Relaxed structures: Fm-3m NaF(100) on Fd-3m MgSc2S4(100)

5 cells of NaF(100) on 1 of MgSc2S4(100), with [031] along [011]; the film is strained by +4.6% and +4.6% in the plane and −1.5% along its normal. The learned potential PET-MAD placed the film on the substrate, for up to three pairs of terminations. DFT then relaxed up to 6 Å on each side of the interface, with the rest of the substrate held and the rest of the film rigid, and the same atoms of each slab alone.

The interface (40 F, 7 Mg, 40 Na, 28 S and 14 Sc atoms), relaxed in r2SCAN+rVV10:
129
Lattice="7.5195 0 0 0 7.5195 0 0 0 50.4" pbc="T T F"
S 5.632 0.377 6.55
S 1.776 1.713 7.285
Sc 3.732 0.363 7.84
Mg 7.416 0.268 8.062
S 3.67 5.584 9.224
Sc 1.825 3.394 9.319
S 0.039 5.493 9.47
S 3.916 1.965 9.797
S 7.278 2.042 9.792
Sc 5.59 3.922 9.788
Mg 3.811 7.317 11.041
S 1.825 3.767 12.012
S 5.797 3.899 12.243
Sc 0.116 5.681 12.158
S 1.787 0.047 12.315
Sc 0.025 1.949 12.267
S 5.83 7.513 12.33
Mg 3.76 3.76 13.553
S 0 1.769 14.803
S 0 5.751 14.803
Sc 1.88 0 14.882
Sc 5.64 0 14.882
S 3.76 1.769 14.96
S 3.76 5.751 14.96
Mg 0 3.76 16.211
S 1.991 0 17.462
S 5.529 0 17.462
Sc 3.76 1.88 17.54
Sc 3.76 5.64 17.54
S 1.991 3.76 17.619
S 5.529 3.76 17.619
Mg 0 0 18.87
S 7.517 2.058 20.142
S 3.76 5.548 20.095
S 3.76 2.03 20.175
Sc 1.863 3.842 20.2
Sc 5.646 3.84 20.202
S 7.512 5.588 20.332
Mg 3.833 7.466 21.521
Sc 7.516 1.897 22.582
S 1.733 3.774 22.743
S 5.783 3.777 22.787
S 1.827 0.116 22.983
S 5.743 0.176 23.015
Sc 7.51 5.759 23.051
Mg 3.756 2.575 23.462
S 0.174 5.795 25.449
S 3.439 1.85 25.636
Sc 2.165 7.272 25.649
Na 5.55 7.456 26.16
F 3.577 6.177 26.411
F 1.529 0.123 27.549
Na 4.864 3.487 27.762
Na 1.401 4.974 27.915
F 5.665 1.283 28.02
Na 0.348 2.103 28.065
Na 3.438 1.092 28.23
F 6.946 4.066 28.166
F 2.531 3.107 28.285
F 1.802 5.245 30.248
F 3.322 0.567 30.324
Na 5.651 1.325 30.289
F 0.357 2.044 30.34
F 4.766 3.635 30.3
Na 6.98 4.404 30.303
Na 1.006 7.365 30.33
Na 2.527 2.986 30.414
Na 4.11 5.881 30.376
F 6.304 6.62 30.412
Na 3.312 0.623 32.581
F 5.563 1.378 32.582
Na 0.299 2.116 32.59
F 2.552 2.895 32.613
Na 4.82 3.614 32.581
F 7.077 4.365 32.581
Na 1.79 5.156 32.576
F 4.049 5.87 32.602
Na 6.318 6.635 32.611
F 1.062 7.388 32.598
F 3.309 0.62 34.848
Na 5.565 1.372 34.848
F 0.301 2.124 34.848
Na 2.557 2.876 34.848
F 4.813 3.628 34.848
Na 7.069 4.38 34.848
F 1.805 5.132 34.848
Na 4.061 5.884 34.848
F 6.317 6.636 34.848
Na 1.053 7.388 34.848
Na 3.309 0.62 37.086
F 5.565 1.372 37.086
Na 0.301 2.124 37.086
F 2.557 2.876 37.086
Na 4.813 3.628 37.086
F 7.069 4.38 37.086
Na 1.805 5.132 37.086
F 4.061 5.884 37.086
Na 6.317 6.636 37.086
F 1.053 7.388 37.086
F 3.309 0.62 39.325
Na 5.565 1.372 39.325
F 0.301 2.124 39.325
Na 2.557 2.876 39.325
F 4.813 3.628 39.325
Na 7.069 4.38 39.325
F 1.805 5.132 39.325
Na 4.061 5.884 39.325
F 6.317 6.636 39.325
Na 1.053 7.388 39.325
Na 3.316 0.616 41.585
F 5.568 1.369 41.582
Na 0.308 2.12 41.585
F 2.56 2.873 41.582
Na 4.82 3.624 41.585
F 7.072 4.377 41.582
Na 1.812 5.128 41.585
F 4.064 5.88 41.582
Na 6.324 6.631 41.585
F 1.056 7.384 41.582
Na 5.565 1.373 43.827
Na 2.557 2.877 43.827
Na 7.069 4.38 43.827
Na 4.061 5.884 43.827
Na 1.053 7.388 43.827
F 3.309 0.62 43.858
F 0.301 2.124 43.858
F 4.813 3.628 43.858
F 1.805 5.132 43.858
F 6.317 6.636 43.858

The strained slab of Fm-3m NaF(100) alone (40 F and 40 Na atoms), relaxed in r2SCAN+rVV10:
80
Lattice="7.5195 0 0 0 7.5195 0 0 0 30.24" pbc="T T F"
Na 3.308 0.605 7.249
F 5.564 1.359 7.223
F 2.558 2.861 7.222
Na 4.817 3.614 7.247
F 7.07 4.364 7.222
F 4.063 5.871 7.22
F 1.053 7.372 7.219
Na 0.301 2.11 7.253
Na 1.806 5.118 7.25
Na 6.319 6.621 7.253
F 3.306 0.608 9.498
Na 5.569 1.359 9.497
F 0.303 2.111 9.499
Na 2.561 2.864 9.495
F 4.815 3.617 9.498
Na 7.067 4.364 9.5
F 1.805 5.12 9.498
Na 4.06 5.877 9.491
F 6.317 6.627 9.497
Na 1.053 7.373 9.494
Na 3.308 0.615 11.753
F 5.568 1.366 11.756
Na 0.305 2.116 11.756
F 2.559 2.871 11.757
Na 4.809 3.626 11.757
F 7.07 4.377 11.753
Na 1.803 5.129 11.755
F 4.06 5.881 11.755
Na 6.317 6.628 11.755
F 1.054 7.383 11.756
F 3.311 0.617 14.012
Na 5.567 1.369 14.012
F 0.304 2.121 14.012
Na 2.559 2.873 14.012
F 4.815 3.624 14.012
Na 7.071 4.377 14.012
F 1.808 5.128 14.012
Na 4.063 5.88 14.012
F 6.319 6.632 14.012
Na 1.056 7.384 14.012
Na 3.311 0.617 16.25
F 5.567 1.369 16.25
Na 0.304 2.121 16.25
F 2.559 2.873 16.25
Na 4.815 3.624 16.25
F 7.071 4.377 16.25
Na 1.808 5.128 16.25
F 4.063 5.88 16.25
Na 6.319 6.632 16.25
F 1.056 7.384 16.25
F 3.311 0.617 18.488
Na 5.567 1.369 18.488
F 0.304 2.121 18.488
Na 2.559 2.873 18.488
F 4.815 3.624 18.488
Na 7.071 4.377 18.488
F 1.808 5.128 18.488
Na 4.063 5.88 18.488
F 6.319 6.632 18.488
Na 1.056 7.384 18.488
Na 3.319 0.612 20.748
F 5.571 1.365 20.746
Na 0.311 2.116 20.748
F 2.563 2.869 20.746
Na 4.823 3.62 20.748
F 7.075 4.373 20.746
Na 1.815 5.124 20.748
F 4.067 5.877 20.746
Na 6.327 6.628 20.748
F 1.059 7.381 20.746
F 3.311 0.617 23.021
Na 5.568 1.369 22.991
F 0.304 2.12 23.021
Na 2.56 2.873 22.991
F 4.815 3.624 23.021
Na 7.072 4.377 22.991
F 1.808 5.128 23.021
Na 4.064 5.881 22.991
F 6.319 6.632 23.021
Na 1.056 7.385 22.991
